Relaxed crystal structures

V2Ga5 (P4/mbm), relaxed in revTPSS:
{"group": "P4/mbm", "cell": {"a": 8.856, "c": 2.646}, "sites": [["V", "4g", 0.1796, 0.6796, 0], ["Ga", "2c", 0, 0.5, 0.5], ["Ga", "8j", 0.0612, 0.2064, 0.5]]}
